Relaxed surfaces of NiPt2Be3 (P-3m1)

Miller indices refer to the conventional cell with roughly a = 3.9 Å, c = 4.7 Å. A slab's termination, or an adsorbate's site, needn't be the most stable one. Unless it was free, the lattice is the bulk crystal's, which may come from another functional.

A (10-12) slab (18 Be, 6 Ni and 12 Pt atoms), relaxed in r2SCAN:
36
Lattice="3.8933 0 0 0 8.2859 0 0 0 24.102" pbc="T T F"
Be 0 1.431 7.09
Be 0 6.914 7.066
Pt 1.947 2.82 7.225
Be 0 4.144 7.155
Pt 1.947 8.248 7.185
Ni 1.947 5.542 7.276
Be 1.947 1.453 9.076
Be 1.947 4.134 9.063
Pt 0 5.525 9.077
Be 1.947 6.958 9.077
Pt 0 0.094 9.212
Ni 0 2.793 9.16
Pt 1.947 2.781 11.028
Be 0 4.194 11.048
Ni 1.947 0.057 11.097
Be 0 1.427 11.064
Pt 1.947 5.617 11.106
Be 0 6.978 11.091
Pt 0 0.033 12.996
Be 1.947 4.223 13.038
Ni 0 5.593 13.005
Be 1.947 6.958 13.011
Be 1.947 1.456 13.054
Pt 0 2.869 13.074
Ni 1.947 2.857 14.942
Pt 1.947 5.556 14.89
Pt 1.947 0.125 15.025
Be 0 1.516 15.039
Be 0 4.197 15.026
Be 0 6.977 15.025
Ni 0 0.107 16.826
Be 1.947 1.506 16.947
Pt 0 2.829 16.877
Pt 0 5.688 16.917
Be 1.947 4.218 17.012
Be 1.947 7.021 17.036

A (11-20) slab (18 Be, 6 Ni and 12 Pt atoms), relaxed in r2SCAN:
36
Lattice="4.8149 0 0 0 6.7433 0 0 0 23.9532" pbc="T T F"
Be 2.407 0 7.074
Be 0.78 2.271 7.056
Be 4.035 4.473 7.056
Ni 0 0 7.242
Pt 3.26 2.216 7.158
Pt 1.555 4.527 7.158
Be 4.014 1.144 9.03
Be 2.407 3.372 8.986
Be 0.801 5.599 9.03
Pt 1.523 1.125 9.093
Ni 0 3.372 9.096
Pt 3.291 5.618 9.093
Ni 0 0 11.025
Be 2.407 0 10.986
Pt 3.255 2.248 11.002
Be 0.758 2.252 11.007
Pt 1.559 4.496 11.002
Be 4.057 4.491 11.007
Be 4.057 1.119 12.947
Ni 0 3.372 12.928
Be 0.758 5.624 12.947
Pt 1.559 1.124 12.951
Be 2.407 3.372 12.968
Pt 3.255 5.619 12.951
Ni 0 0 14.857
Be 0.801 2.227 14.923
Pt 3.291 2.246 14.86
Pt 1.523 4.497 14.86
Be 4.014 4.516 14.923
Be 2.407 0 14.967
Ni 0 3.372 16.711
Pt 1.555 1.156 16.796
Pt 3.26 5.588 16.796
Be 4.035 1.101 16.897
Be 2.407 3.372 16.879
Be 0.78 5.642 16.897

A (01-11) slab (24 Be, 8 Ni and 16 Pt atoms), relaxed in r2SCAN:
48
Lattice="6.192 0 0 2.4479 7.3917 0 0 0 25.3131" pbc="T T F"
Be 0.61 1.843 7.425
Be 5.609 4.279 7.395
Be 4.256 6.813 7.414
Pt 4.955 2.428 8.44
Pt 3.608 4.93 8.438
Pt 6.246 6.155 8.407
Pt 2.459 1.272 8.477
Ni 1.23 3.703 8.537
Ni 8.625 7.383 8.532
Be 5.514 4.338 9.75
Be 0.622 1.842 9.789
Be 1.846 5.541 9.833
Be 4.287 6.766 9.773
Be 4.336 0.604 9.856
Be 3.039 3.11 9.875
Pt 1.228 3.685 11.243
Pt 2.492 7.386 11.242
Ni 2.451 1.24 11.278
Pt 4.869 2.494 11.298
Ni 3.671 4.936 11.274
Pt 6.086 6.183 11.29
Be 3.067 3.085 12.629
Be 7.99 5.556 12.642
Be 4.27 0.637 12.651
Be 6.77 1.86 12.672
Be 5.5 4.331 12.684
Be 4.297 6.778 12.662
Pt 2.482 1.233 14.024
Ni 4.897 2.48 14.039
Pt 3.699 4.922 14.015
Ni 6.117 6.176 14.035
Pt 6.076 0.029 14.071
Pt 7.34 3.731 14.07
Be 5.529 4.306 15.438
Be 4.281 0.65 15.541
Be 6.722 1.875 15.48
Be 7.946 5.574 15.524
Be 4.232 6.812 15.458
Be 3.053 3.078 15.563
Ni 6.135 0.033 16.781
Ni 7.338 3.713 16.776
Pt 6.109 6.143 16.836
Pt 2.322 1.261 16.906
Pt 4.96 2.486 16.875
Pt 3.612 4.987 16.873
Be 4.312 0.602 17.899
Be 2.959 3.137 17.918
Be 7.958 5.573 17.888

A (10-11) slab (24 Be, 8 Ni and 16 Pt atoms), relaxed in r2SCAN:
48
Lattice="6.192 0 0 -2.4479 7.3917 0 0 0 25.2674" pbc="T T F"
Ni 3.538 7.323 7.469
Be 4.209 1.389 7.787
Be 3.016 5.095 7.789
Pt 1.203 6.525 8.13
Pt 2.41 2.866 8.22
Be 1.859 0.6 8.38
Be 0.537 4.288 8.383
Pt -0.1 2.031 8.891
Pt -1.285 5.717 8.917
Be 4.348 3.495 9.202
Be 3.01 7.145 9.472
Ni 3.696 1.242 9.95
Ni 2.504 4.91 9.954
Be 0.677 6.376 10.345
Be 1.878 2.671 10.398
Pt 0.067 4.122 10.811
Pt 1.31 0.435 10.851
Be -0.58 1.854 11.178
Be -1.809 5.556 11.215
Pt 3.722 3.282 11.693
Pt 2.482 6.974 11.707
Be 3.104 1.036 12.17
Be 1.863 4.711 12.173
Ni 1.292 2.499 12.638
Ni 0.076 6.156 12.629
Be 0.712 0.228 13.097
Be -0.495 3.944 13.094
Pt 5.078 1.682 13.56
Pt 3.839 5.373 13.574
Be 3.177 3.1 14.052
Be 1.949 6.802 14.089
Pt 2.507 0.829 14.416
Pt 1.301 4.534 14.457
Be 0.691 2.28 14.922
Be -0.51 5.984 14.87
Ni 0.12 0.022 15.318
Ni -1.135 3.746 15.313
Be 4.55 1.51 15.795
Be 3.212 5.16 16.065
Pt 2.653 2.938 16.351
Pt 1.468 6.625 16.376
Be 1.957 0.664 16.887
Be 0.831 4.367 16.885
Pt -1.042 5.789 17.048
Pt 0.165 2.131 17.137
Be 4.545 3.561 17.479
Be 3.351 7.266 17.48
Ni 4.022 1.332 17.798

A (10-13) slab (48 Be, 16 Ni and 32 Pt atoms, net moment 0.7 μB), relaxed in r2SCAN:
96
Lattice="3.8933 0 0 0 22.405 0 0 0 25.8132" pbc="T T F"
Be 0 1.334 7.389
Pt 0 13.803 7.508
Pt 1.947 2.595 7.558
Be 0 3.906 7.586
Be 1.947 15.008 7.706
Ni 1.947 5.208 8.003
Be 0 6.489 7.974
Ni 0 16.456 8.003
Be 1.947 17.781 8.047
Pt 1.947 7.81 8.335
Pt 0 19.075 8.369
Be 0 9.22 8.49
Be 1.947 20.466 8.476
Pt 1.947 10.604 8.816
Pt 0 21.841 8.811
Be 1.947 0.712 8.917
Be 0 11.939 8.93
Ni 1.947 13.247 9.277
Ni 0 2.094 9.397
Be 0 14.65 9.503
Be 1.947 3.469 9.58
Pt 0 4.79 9.769
Pt 1.947 16.029 9.761
Be 1.947 6.203 10.003
Be 0 17.442 10.029
Pt 0 7.572 10.353
Be 1.947 8.95 10.425
Pt 1.947 18.792 10.387
Be 0 20.145 10.485
Ni 0 10.244 10.733
Ni 1.947 21.45 10.77
Be 0 0.346 10.926
Be 1.947 11.559 10.868
Pt 0 12.91 11.143
Pt 1.947 1.704 11.178
Be 1.947 14.295 11.383
Be 0 3.115 11.492
Pt 0 15.697 11.743
Pt 1.947 4.497 11.777
Be 0 5.839 11.95
Be 1.947 17.054 11.982
Ni 1.947 7.189 12.186
Ni 0 18.397 12.225
Be 0 8.557 12.411
Be 1.947 19.764 12.448
Pt 1.947 9.885 12.587
Pt 0 21.088 12.633
Be 1.947 0.061 12.926
Be 0 11.261 12.888
Pt 0 1.438 13.226
Pt 1.947 12.64 13.18
Be 1.947 2.765 13.402
Be 0 13.964 13.365
Ni 0 4.133 13.627
Ni 1.947 15.33 13.588
Be 0 16.673 13.831
Be 1.947 5.483 13.863
Pt 0 6.825 14.036
Pt 1.947 18.03 14.071
Be 1.947 8.207 14.321
Be 0 19.432 14.43
Pt 0 9.618 14.636
Pt 1.947 20.817 14.67
Be 1.947 10.976 14.887
Be 0 22.168 14.946
Ni 0 12.277 15.043
Ni 1.947 1.078 15.08
Be 1.947 13.582 15.328
Be 0 2.372 15.389
Pt 0 14.935 15.426
Pt 1.947 3.75 15.46
Be 0 5.119 15.81
Be 1.947 16.285 15.784
Pt 1.947 6.532 16.044
Pt 0 17.698 16.052
Be 0 7.853 16.233
Be 1.947 19.077 16.311
Ni 1.947 9.228 16.416
Ni 0 20.48 16.536
Be 0 10.61 16.896
Be 1.947 21.788 16.883
Pt 0 0.718 16.997
Pt 1.947 11.886 17.002
Be 1.947 2.103 17.324
Be 0 13.261 17.337
Pt 1.947 14.652 17.444
Pt 0 3.512 17.478
Be 1.947 4.833 17.839
Ni 0 6.114 17.81
Be 0 15.946 17.766
Ni 1.947 17.272 17.81
Be 0 18.719 18.107
Be 1.947 7.416 18.228
Pt 0 8.727 18.256
Pt 1.947 19.924 18.305
Be 1.947 9.988 18.425
